Relaxed structures from a DFT study of Al on Ru's site at the basal ⟨a⟩ edge dislocation in Ru (P63/mmc)

They can include metastable forms and reference structures, such as a clean host or a free molecule. Learned potentials proposed many of the starting structures, and made any amorphous part.

The defect in the dipole's cell (AlRu743), relaxed in PBEsol with the first 498 atoms held:
744
Lattice="41.8698 0 0 0.0729 25.5336 2.3305 0 0 9.3219" pbc="T T T"
Ru 9.901 5.577 0.554
Ru 4.471 1.298 0.74
Ru 15.733 1.311 0.733
Ru 7.262 1.406 0.698
Ru 10.095 1.443 0.69
Ru 12.938 1.419 0.696
Ru 4.173 5.471 0.749
Ru 16.022 5.474 0.738
Ru 7.103 5.578 0.681
Ru 13.245 5.621 0.669
Ru 24.102 0.865 0.804
Ru 21.319 1.009 0.784
Ru 1.676 1.15 0.764
Ru 18.534 1.159 0.763
Ru 29.698 4.915 0.788
Ru 26.981 4.971 0.786
Ru 24.264 5.072 0.781
Ru 37.849 5.077 0.781
Ru 21.541 5.201 0.775
Ru 40.57 5.202 0.775
Ru 1.43 5.335 0.768
Ru 18.815 5.339 0.767
Ru 8.628 3.496 1.405
Ru 11.547 3.532 1.365
Ru 0.19 3.17 1.537
Ru 20.036 3.173 1.536
Ru 2.963 3.311 1.514
Ru 17.249 3.324 1.504
Ru 5.788 3.47 1.456
Ru 14.428 3.473 1.461
Ru 31.063 7.032 1.546
Ru 25.691 7.139 1.548
Ru 28.376 7.061 1.546
Ru 33.751 7.065 1.547
Ru 36.436 7.144 1.549
Ru 25.809 11.398 1.529
Ru 23.187 11.537 1.545
Ru 23.345 15.846 1.531
Ru 25.554 2.906 1.566
Ru 22.799 3.031 1.552
Ru 23.013 7.254 1.551
Ru 39.115 7.257 1.551
Ru 20.35 7.39 1.56
Ru 41.782 7.389 1.557
Ru 2.553 7.53 1.575
Ru 17.712 7.539 1.58
Ru 5.15 7.698 1.622
Ru 15.136 7.723 1.636
Ru 20.576 11.691 1.563
Ru 41.578 11.687 1.561
Ru 2.316 11.837 1.58
Ru 17.971 11.848 1.583
Ru 4.92 11.984 1.602
Ru 15.368 11.998 1.605
Ru 7.533 12.089 1.621
Ru 10.146 12.115 1.636
Ru 12.755 12.094 1.623
Ru 20.738 16.004 1.55
Ru 2.19 16.139 1.56
Ru 18.112 16.15 1.561
Ru 4.835 16.262 1.568
Ru 7.493 16.35 1.574
Ru 15.468 16.273 1.569
Ru 10.153 16.38 1.577
Ru 12.812 16.356 1.575
Ru 7.663 7.888 1.708
Ru 12.62 7.874 1.74
Ru 10.159 7.818 1.769
Ru 11.422 5.6 2.842
Ru 8.68 5.588 2.918
Ru 8.665 1.425 3.028
Ru 11.523 1.447 3.008
Ru 14.332 1.374 3.049
Ru 5.598 5.536 3.048
Ru 22.711 0.936 3.125
Ru 19.927 1.083 3.104
Ru 3.072 1.224 3.084
Ru 17.135 1.235 3.081
Ru 5.876 1.366 3.051
Ru 28.34 4.937 3.118
Ru 31.057 4.91 3.119
Ru 25.622 5.018 3.114
Ru 36.492 5.023 3.114
Ru 22.904 5.135 3.109
Ru 39.209 5.138 3.109
Ru 0.062 5.268 3.103
Ru 20.179 5.269 3.102
Ru 2.804 5.402 3.094
Ru 17.424 5.408 3.087
Ru 14.637 5.551 3.055
Ru 28.409 9.181 3.082
Ru 31.069 9.156 3.08
Ru 33.728 9.185 3.083
Ru 25.753 9.265 3.088
Ru 36.386 9.271 3.089
Ru 23.11 9.389 3.096
Ru 39.031 9.393 3.096
Ru 20.483 9.535 3.108
Ru 41.662 9.532 3.106
Ru 2.405 9.682 3.123
Ru 17.877 9.694 3.126
Ru 23.251 13.691 3.074
Ru 20.646 13.848 3.094
Ru 2.259 13.991 3.11
Ru 18.035 14.002 3.112
Ru 4.883 14.128 3.126
Ru 15.413 14.139 3.127
Ru 7.516 14.218 3.138
Ru 12.781 14.225 3.141
Ru 10.149 14.255 3.145
Ru 23.505 17.998 3.076
Ru 20.871 18.149 3.099
Ru 18.208 18.285 3.106
Ru 4.784 18.389 3.108
Ru 15.529 18.399 3.109
Ru 7.47 18.469 3.11
Ru 10.157 18.503 3.111
Ru 12.845 18.476 3.11
Ru 21.185 22.365 3.122
Ru 18.419 22.509 3.104
Ru 4.67 22.621 3.091
Ru 15.664 22.633 3.09
Ru 7.418 22.709 3.08
Ru 10.166 22.745 3.076
Ru 12.916 22.717 3.08
Ru 4.992 9.849 3.151
Ru 15.295 9.866 3.158
Ru 7.577 9.971 3.202
Ru 10.145 9.992 3.228
Ru 12.716 9.982 3.209
Ru 10.095 3.496 3.707
Ru 12.965 3.523 3.729
Ru 4.374 3.387 3.818
Ru 15.847 3.402 3.819
Ru 7.219 3.535 3.766
Ru 6.004 24.78 3.836
Ru 14.339 24.794 3.835
Ru 8.776 24.852 3.818
Ru 11.563 24.857 3.816
Ru 26.929 2.857 3.902
Ru 24.178 2.965 3.89
Ru 21.42 3.101 3.875
Ru 40.679 3.101 3.876
Ru 1.574 3.241 3.858
Ru 18.645 3.248 3.851
Ru 29.719 7.038 3.877
Ru 32.407 7.041 3.877
Ru 27.032 7.095 3.877
Ru 35.094 7.098 3.878
Ru 24.351 7.192 3.88
Ru 37.776 7.198 3.88
Ru 21.679 7.32 3.885
Ru 40.451 7.322 3.884
Ru 1.236 7.458 3.894
Ru 19.028 7.463 3.896
Ru 3.858 7.61 3.922
Ru 16.419 7.627 3.931
Ru 27.124 11.348 3.852
Ru 24.496 11.463 3.868
Ru 21.881 11.614 3.884
Ru 1.012 11.762 3.901
Ru 19.273 11.769 3.903
Ru 3.618 11.914 3.922
Ru 16.671 11.926 3.925
Ru 6.225 12.043 3.942
Ru 14.065 12.057 3.946
Ru 22.046 15.927 3.871
Ru 19.427 16.079 3.886
Ru 3.511 16.205 3.895
Ru 16.792 16.215 3.895
Ru 6.163 16.311 3.901
Ru 14.141 16.321 3.902
Ru 8.823 16.374 3.906
Ru 11.482 16.376 3.906
Ru 22.414 20.2 3.89
Ru 19.677 20.339 3.882
Ru 3.369 20.455 3.876
Ru 16.955 20.466 3.876
Ru 6.086 20.557 3.871
Ru 8.803 20.618 3.868
Ru 11.521 20.618 3.868
Ru 14.239 20.567 3.871
Ru 22.684 24.381 3.895
Ru 19.899 24.53 3.872
Ru 3.228 24.663 3.855
Ru 17.116 24.674 3.852
Ru 6.408 7.809 3.983
Ru 13.884 7.835 4.021
Ru 8.841 12.116 3.961
Ru 11.449 12.112 3.962
Ru 8.9 7.882 4.086
Ru 11.399 7.853 4.086
Ru 10.269 5.571 5.209
Ru 13.051 5.58 5.301
Ru 21.319 1.009 5.445
Ru 1.677 1.151 5.426
Ru 18.533 1.158 5.423
Ru 4.471 1.296 5.399
Ru 15.732 1.314 5.398
Ru 7.263 1.408 5.362
Ru 10.099 1.441 5.35
Ru 12.938 1.415 5.354
Ru 29.699 4.918 5.45
Ru 26.981 4.971 5.446
Ru 24.264 5.072 5.442
Ru 37.85 5.078 5.442
Ru 21.542 5.2 5.436
Ru 40.57 5.203 5.437
Ru 1.424 5.335 5.429
Ru 18.805 5.34 5.428
Ru 4.2 5.466 5.408
Ru 16.055 5.485 5.403
Ru 6.974 5.611 5.356
Ru 27.08 9.217 5.416
Ru 29.738 9.161 5.411
Ru 32.398 9.161 5.412
Ru 35.058 9.222 5.416
Ru 24.429 9.324 5.422
Ru 37.711 9.328 5.423
Ru 21.794 9.461 5.431
Ru 40.349 9.462 5.431
Ru 1.101 9.605 5.444
Ru 19.177 9.613 5.447
Ru 24.552 13.614 5.393
Ru 21.949 13.77 5.415
Ru 19.341 13.926 5.434
Ru 3.57 14.062 5.449
Ru 22.193 18.076 5.422
Ru 19.542 18.219 5.433
Ru 3.444 18.335 5.437
Ru 16.87 18.346 5.438
Ru 6.126 18.435 5.439
Ru 14.188 18.442 5.44
Ru 8.813 18.493 5.441
Ru 11.502 18.498 5.441
Ru 19.799 22.439 5.442
Ru 3.295 22.563 5.428
Ru 17.041 22.574 5.428
Ru 6.044 22.671 5.416
Ru 8.793 22.734 5.408
Ru 11.54 22.739 5.406
Ru 14.29 22.681 5.415
Ru 24.102 0.865 5.465
Ru 3.703 9.761 5.466
Ru 16.585 9.782 5.469
Ru 6.28 9.925 5.505
Ru 14.003 9.938 5.516
Ru 16.725 14.076 5.45
Ru 6.198 14.183 5.463
Ru 8.833 14.246 5.474
Ru 14.098 14.19 5.466
Ru 11.465 14.251 5.474
Ru 22.573 22.291 5.466
Ru 8.864 9.995 5.552
Ru 11.425 9.997 5.553
Ru 8.654 3.524 6.037
Ru 5.778 3.46 6.131
Ru 11.563 3.492 6.06
Ru 14.411 3.491 6.104
Ru 10.173 24.868 6.145
Ru 25.555 2.905 6.227
Ru 22.8 3.03 6.213
Ru 0.189 3.17 6.199
Ru 20.034 3.174 6.195
Ru 2.968 3.313 6.171
Ru 17.253 3.323 6.17
Ru 31.063 7.032 6.207
Ru 25.691 7.139 6.209
Ru 28.375 7.061 6.207
Ru 33.75 7.065 6.208
Ru 36.436 7.144 6.209
Ru 23.013 7.254 6.212
Ru 39.115 7.258 6.212
Ru 20.35 7.39 6.219
Ru 41.782 7.389 6.219
Ru 2.556 7.528 6.234
Ru 17.717 7.541 6.242
Ru 25.809 11.4 6.19
Ru 23.187 11.538 6.206
Ru 20.576 11.691 6.224
Ru 41.578 11.687 6.222
Ru 2.316 11.837 6.241
Ru 17.971 11.849 6.244
Ru 23.345 15.846 6.192
Ru 20.739 16.005 6.21
Ru 2.19 16.139 6.221
Ru 18.112 16.15 6.222
Ru 4.835 16.262 6.229
Ru 7.493 16.349 6.235
Ru 15.468 16.273 6.23
Ru 10.152 16.38 6.238
Ru 12.812 16.356 6.235
Ru 21.04 20.27 6.215
Ru 18.316 20.404 6.209
Ru 4.727 20.509 6.204
Ru 15.597 20.52 6.204
Ru 7.445 20.594 6.2
Ru 10.162 20.626 6.198
Ru 12.879 20.6 6.2
Ru 24.083 24.305 6.236
Ru 21.291 24.456 6.213
Ru 1.84 24.595 6.194
Ru 18.507 24.604 6.193
Ru 4.617 24.726 6.174
Ru 15.727 24.736 6.174
Ru 7.388 24.823 6.159
Ru 12.949 24.831 6.153
Ru 5.148 7.696 6.282
Ru 15.139 7.734 6.302
Ru 4.92 11.984 6.263
Ru 15.369 11.998 6.266
Ru 7.533 12.088 6.28
Ru 10.145 12.115 6.297
Ru 12.755 12.094 6.286
Ru 10.139 7.82 6.431
Ru 7.669 7.877 6.381
Ru 12.633 7.89 6.387
Ru 8.727 5.606 7.514
Ru 11.46 5.591 7.553
Ru 3.073 1.223 7.745
Ru 17.135 1.237 7.741
Ru 5.872 1.363 7.715
Ru 8.673 1.441 7.674
Ru 11.529 1.432 7.689
Ru 14.325 1.382 7.705
Ru 5.578 5.539 7.727
Ru 14.614 5.551 7.693
Ru 28.409 9.181 7.743
Ru 31.068 9.156 7.74
Ru 33.728 9.184 7.744
Ru 25.753 9.266 7.749
Ru 23.251 13.691 7.735
Ru 23.509 18.001 7.739
Ru 7.418 22.709 7.742
Ru 10.167 22.744 7.737
Ru 12.915 22.716 7.74
Ru 22.712 0.935 7.785
Ru 19.926 1.083 7.765
Ru 28.34 4.937 7.779
Ru 31.057 4.91 7.78
Ru 25.622 5.018 7.775
Ru 36.492 5.023 7.775
Ru 22.904 5.135 7.77
Ru 39.209 5.138 7.77
Ru 0.06 5.268 7.764
Ru 20.178 5.269 7.763
Ru 2.807 5.401 7.752
Ru 17.427 5.41 7.752
Ru 36.386 9.271 7.75
Ru 23.109 9.389 7.757
Ru 39.031 9.393 7.757
Ru 20.483 9.535 7.768
Ru 41.662 9.532 7.768
Ru 2.405 9.682 7.783
Ru 17.878 9.694 7.788
Ru 4.992 9.846 7.812
Ru 15.296 9.871 7.82
Ru 20.646 13.849 7.755
Ru 2.259 13.991 7.771
Ru 18.035 14.002 7.772
Ru 4.883 14.127 7.786
Ru 15.413 14.14 7.789
Ru 7.516 14.219 7.8
Ru 12.781 14.225 7.801
Ru 10.149 14.255 7.806
Ru 20.871 18.149 7.758
Ru 18.207 18.285 7.767
Ru 4.785 18.389 7.769
Ru 15.53 18.399 7.77
Ru 7.469 18.47 7.771
Ru 10.158 18.503 7.772
Ru 12.845 18.476 7.771
Ru 21.182 22.366 7.782
Ru 18.419 22.508 7.765
Ru 4.671 22.622 7.751
Ru 15.664 22.633 7.752
Ru 7.572 9.978 7.861
Ru 10.147 9.992 7.889
Ru 12.711 9.979 7.872
Ru 7.233 3.523 8.403
Ru 10.09 3.501 8.373
Ru 12.978 3.547 8.415
Ru 21.419 3.101 8.536
Ru 40.678 3.101 8.538
Ru 1.576 3.241 8.517
Ru 18.647 3.249 8.515
Ru 4.365 3.387 8.488
Ru 15.836 3.402 8.469
Ru 29.719 7.039 8.538
Ru 32.407 7.04 8.538
Ru 27.032 7.094 8.539
Ru 35.094 7.1 8.539
Ru 24.351 7.193 8.541
Ru 37.776 7.197 8.541
Ru 21.679 7.32 8.545
Ru 40.451 7.322 8.545
Ru 27.124 11.346 8.514
Ru 24.496 11.464 8.529
Ru 21.881 11.613 8.545
Ru 22.045 15.927 8.533
Ru 19.428 16.078 8.547
Ru 19.678 20.338 8.543
Ru 3.37 20.455 8.537
Ru 16.956 20.466 8.537
Ru 6.086 20.557 8.532
Ru 8.803 20.615 8.529
Ru 11.521 20.622 8.529
Ru 14.238 20.566 8.532
Ru 19.899 24.531 8.533
Ru 3.229 24.663 8.515
Ru 17.116 24.675 8.513
Ru 6.003 24.781 8.498
Ru 8.778 24.85 8.479
Ru 14.338 24.793 8.495
Ru 11.565 24.858 8.479
Ru 26.929 2.857 8.563
Ru 24.178 2.964 8.551
Ru 1.237 7.458 8.554
Ru 19.03 7.463 8.559
Ru 3.858 7.607 8.583
Ru 16.42 7.631 8.595
Ru 1.012 11.762 8.562
Ru 19.273 11.769 8.564
Ru 3.618 11.912 8.583
Ru 16.671 11.928 8.587
Ru 6.224 12.047 8.604
Ru 8.841 12.112 8.62
Ru 11.449 12.118 8.625
Ru 14.064 12.053 8.607
Ru 3.511 16.204 8.556
Ru 16.792 16.216 8.557
Ru 6.163 16.312 8.562
Ru 14.141 16.32 8.564
Ru 8.823 16.373 8.567
Ru 11.483 16.377 8.567
Ru 22.405 20.2 8.551
Ru 22.684 24.38 8.554
Ru 6.411 7.811 8.66
Ru 13.888 7.837 8.66
Ru 8.905 7.877 8.739
Ru 11.405 7.865 8.753
Ru 27.08 9.218 10.076
Ru 29.738 9.159 10.072
Ru 32.398 9.162 10.073
Ru 35.058 9.221 10.077
Ru 24.429 9.323 10.083
Ru 37.71 9.328 10.084
Ru 21.794 9.461 10.093
Ru 40.349 9.461 10.092
Ru 1.102 9.605 10.105
Ru 19.177 9.613 10.107
Ru 3.701 9.763 10.126
Ru 16.581 9.779 10.133
Ru 24.551 13.611 10.053
Ru 21.949 13.771 10.076
Ru 19.341 13.926 10.095
Ru 3.57 14.063 10.11
Ru 16.725 14.075 10.112
Ru 6.198 14.181 10.124
Ru 8.833 14.248 10.134
Ru 11.465 14.249 10.136
Ru 14.098 14.192 10.126
Ru 22.192 18.076 10.081
Ru 19.542 18.219 10.095
Ru 3.444 18.335 10.098
Ru 16.87 18.346 10.099
Ru 6.126 18.434 10.101
Ru 14.188 18.444 10.101
Ru 8.813 18.495 10.102
Ru 11.502 18.497 10.102
Ru 22.571 22.291 10.124
Ru 19.8 22.439 10.104
Ru 3.295 22.563 10.089
Ru 17.041 22.575 10.089
Ru 6.044 22.671 10.077
Ru 8.793 22.735 10.068
Ru 11.541 22.739 10.069
Ru 14.289 22.68 10.076
Ru 6.283 9.923 10.167
Ru 14.004 9.938 10.177
Ru 8.863 10.001 10.21
Ru 11.424 9.991 10.218
Ru 4.617 24.724 10.837
Ru 15.725 24.739 10.833
Ru 7.392 24.823 10.816
Ru 12.953 24.833 10.817
Ru 10.167 24.869 10.807
Ru 21.041 20.27 10.877
Ru 18.316 20.404 10.87
Ru 4.728 20.509 10.865
Ru 15.597 20.52 10.865
Ru 7.445 20.593 10.861
Ru 10.162 20.626 10.859
Ru 12.88 20.6 10.861
Ru 24.082 24.303 10.898
Ru 21.292 24.456 10.874
Ru 1.84 24.595 10.855
Ru 18.506 24.604 10.854
Ru 29.643 0.689 0.841
Ru 32.433 0.682 0.843
Ru 35.208 0.743 0.824
Ru 26.873 0.752 0.822
Ru 37.985 0.865 0.804
Ru 40.764 1.006 0.785
Ru 32.417 4.921 0.789
Ru 35.133 4.978 0.786
Ru 28.52 15.562 1.449
Ru 31.09 15.551 1.426
Ru 33.66 15.571 1.447
Ru 28.442 11.314 1.516
Ru 31.074 11.284 1.51
Ru 33.706 11.316 1.516
Ru 36.339 11.4 1.529
Ru 38.964 11.535 1.544
Ru 25.932 15.673 1.501
Ru 36.247 15.662 1.494
Ru 38.829 15.84 1.529
Ru 41.436 15.996 1.548
Ru 28.3 2.825 1.578
Ru 31.05 2.796 1.581
Ru 33.798 2.814 1.579
Ru 36.545 2.908 1.568
Ru 39.297 3.03 1.554
Ru 28.609 17.65 2.933
Ru 31.12 17.737 2.879
Ru 33.611 17.691 2.906
Ru 28.47 13.444 3.033
Ru 31.085 13.426 3.019
Ru 33.693 13.45 3.033
Ru 26.096 17.817 3.025
Ru 36.115 17.795 3.021
Ru 25.487 0.806 3.143
Ru 36.593 0.79 3.146
Ru 39.372 0.931 3.126
Ru 0.284 1.077 3.106
Ru 33.774 4.943 3.116
Ru 25.856 13.543 3.052
Ru 36.306 13.543 3.052
Ru 38.913 13.684 3.071
Ru 41.518 13.841 3.092
Ru 38.687 17.989 3.074
Ru 41.317 18.142 3.098
Ru 2.107 18.275 3.105
Ru 23.959 22.217 3.147
Ru 38.237 22.214 3.148
Ru 41.026 22.359 3.122
Ru 1.915 22.499 3.105
Ru 28.263 0.71 3.165
Ru 31.038 0.667 3.175
Ru 33.824 0.705 3.162
Ru 26.779 22.058 3.208
Ru 35.427 22.075 3.203
Ru 29.62 22.049 3.26
Ru 32.496 22.041 3.292
Ru 29.759 11.287 3.843
Ru 32.39 11.291 3.842
Ru 29.807 15.54 3.763
Ru 27.226 15.605 3.805
Ru 32.37 15.558 3.756
Ru 34.953 15.61 3.798
Ru 37.537 15.747 3.843
Ru 24.642 15.761 3.849
Ru 29.677 2.8 3.911
Ru 32.424 2.801 3.91
Ru 35.172 2.861 3.903
Ru 37.919 2.964 3.891
Ru 35.023 11.353 3.851
Ru 37.653 11.463 3.867
Ru 40.273 11.61 3.883
Ru 40.13 15.919 3.871
Ru 0.878 16.069 3.886
Ru 37.062 20.038 3.918
Ru 25.153 20.054 3.913
Ru 39.78 20.194 3.886
Ru 0.65 20.33 3.882
Ru 25.476 24.23 3.921
Ru 36.741 24.231 3.926
Ru 39.534 24.376 3.894
Ru 0.447 24.523 3.874
Al 34.067 19.943 4.03
Ru 28.103 19.962 4.001
Ru 28.26 24.131 3.963
Ru 31.087 24.108 3.973
Ru 33.935 24.101 3.965
Ru 30.831 19.942 4.131
Ru 29.847 17.668 5.232
Ru 32.349 17.682 5.224
Ru 32.385 13.427 5.349
Ru 27.353 17.71 5.31
Ru 34.854 17.698 5.314
Ru 40.763 1.005 5.445
Ru 32.417 4.917 5.449
Ru 35.133 4.974 5.447
Ru 29.778 13.426 5.355
Ru 27.16 13.482 5.372
Ru 35.002 13.486 5.37
Ru 37.61 13.612 5.391
Ru 40.214 13.764 5.413
Ru 0.954 13.916 5.432
Ru 24.809 17.915 5.39
Ru 37.39 17.906 5.387
Ru 39.995 18.069 5.422
Ru 0.773 18.21 5.432
Ru 0.536 22.43 5.443
Ru 26.873 0.75 5.482
Ru 29.647 0.686 5.5
Ru 32.434 0.682 5.503
Ru 35.209 0.744 5.485
Ru 37.983 0.861 5.465
Ru 25.362 22.139 5.497
Ru 36.826 22.127 5.502
Ru 39.635 22.286 5.465
Ru 28.219 22.018 5.583
Ru 31.093 22.036 5.607
Ru 33.954 22.011 5.568
Ru 28.513 15.553 6.114
Ru 31.092 15.555 6.083
Ru 33.654 15.557 6.102
Ru 28.3 2.825 6.237
Ru 31.05 2.793 6.242
Ru 33.798 2.823 6.24
Ru 36.546 2.907 6.228
Ru 39.297 3.03 6.214
Ru 28.442 11.314 6.177
Ru 31.074 11.282 6.171
Ru 33.706 11.315 6.177
Ru 36.339 11.399 6.189
Ru 38.964 11.536 6.205
Ru 25.932 15.677 6.162
Ru 36.242 15.674 6.154
Ru 38.828 15.841 6.192
Ru 41.435 15.996 6.209
Ru 23.788 20.129 6.23
Ru 38.404 20.125 6.231
Ru 41.157 20.262 6.215
Ru 2.008 20.394 6.21
Ru 38.132 24.293 6.238
Ru 40.926 24.45 6.215
Ru 26.568 19.99 6.262
Ru 35.648 19.961 6.283
Ru 29.679 24.09 6.308
Ru 32.529 24.113 6.295
Ru 26.872 24.169 6.27
Ru 35.332 24.16 6.276
Ru 29.692 19.936 6.479
Ru 32.384 19.922 6.478
Ru 31.09 17.723 7.544
Ru 33.593 17.65 7.585
Ru 28.615 17.659 7.589
Ru 28.469 13.444 7.696
Ru 31.081 13.423 7.679
Ru 33.689 13.446 7.691
Ru 25.855 13.543 7.713
Ru 36.307 13.538 7.71
Ru 38.912 13.685 7.733
Ru 26.095 17.822 7.687
Ru 36.103 17.791 7.684
Ru 38.682 17.992 7.736
Ru 28.257 0.713 7.821
Ru 31.041 0.675 7.834
Ru 33.821 0.705 7.827
Ru 25.488 0.804 7.806
Ru 36.594 0.802 7.803
Ru 39.374 0.933 7.786
Ru 0.284 1.077 7.767
Ru 33.775 4.939 7.779
Ru 41.518 13.842 7.753
Ru 41.316 18.142 7.758
Ru 2.107 18.275 7.766
Ru 23.962 22.216 7.812
Ru 38.238 22.21 7.811
Ru 41.022 22.358 7.783
Ru 1.916 22.499 7.766
Ru 29.638 22.018 7.949
Ru 35.383 22.03 7.872
Ru 26.773 22.069 7.855
Ru 32.543 22.054 7.925
Ru 29.805 15.542 8.422
Ru 32.368 15.547 8.423
Ru 29.758 11.29 8.503
Ru 32.389 11.289 8.504
Ru 35.022 11.353 8.513
Ru 37.653 11.464 8.527
Ru 40.273 11.61 8.544
Ru 27.222 15.601 8.468
Ru 34.949 15.595 8.458
Ru 24.644 15.764 8.509
Ru 37.535 15.752 8.504
Ru 40.129 15.92 8.531
Ru 0.877 16.07 8.547
Ru 0.648 20.33 8.543
Ru 0.446 24.523 8.534
Ru 29.675 2.802 8.571
Ru 32.425 2.801 8.573
Ru 35.172 2.86 8.566
Ru 37.921 2.966 8.551
Ru 27.957 19.921 8.646
Ru 25.183 20.063 8.577
Ru 37.016 20.053 8.576
Ru 39.786 20.193 8.55
Ru 28.264 24.128 8.62
Ru 31.095 24.102 8.632
Ru 33.941 24.118 8.631
Ru 25.476 24.232 8.584
Ru 36.728 24.216 8.583
Ru 39.533 24.375 8.556
Ru 33.958 19.954 8.714
Ru 31.231 19.977 8.785
Ru 29.844 17.66 9.889
Ru 32.357 17.701 9.897
Ru 34.848 17.691 9.944
Ru 29.778 13.42 10.015
Ru 32.387 13.431 10.015
Ru 27.16 13.486 10.034
Ru 35 13.487 10.034
Ru 27.351 17.71 9.984
Ru 37.387 17.904 10.042
Ru 37.611 13.609 10.051
Ru 40.215 13.765 10.074
Ru 0.954 13.916 10.093
Ru 24.809 17.912 10.05
Ru 39.994 18.07 10.082
Ru 0.773 18.21 10.094
Ru 39.631 22.285 10.127
Ru 0.536 22.431 10.104
Ru 28.212 22.002 10.221
Ru 25.369 22.139 10.167
Ru 36.83 22.129 10.164
Ru 33.96 22.015 10.267
Ru 31.073 22.059 10.273
Ru 26.59 19.992 10.943
Ru 35.619 19.953 10.907
Ru 23.785 20.128 10.888
Ru 38.4 20.123 10.889
Ru 41.157 20.263 10.876
Ru 2.008 20.394 10.87
Ru 26.878 24.165 10.933
Ru 35.334 24.167 10.93
Ru 38.133 24.3 10.897
Ru 40.926 24.45 10.876
Ru 29.663 24.12 10.956
Ru 32.524 24.103 10.965
Ru 29.659 19.954 11.077
Ru 32.381 19.952 11.121
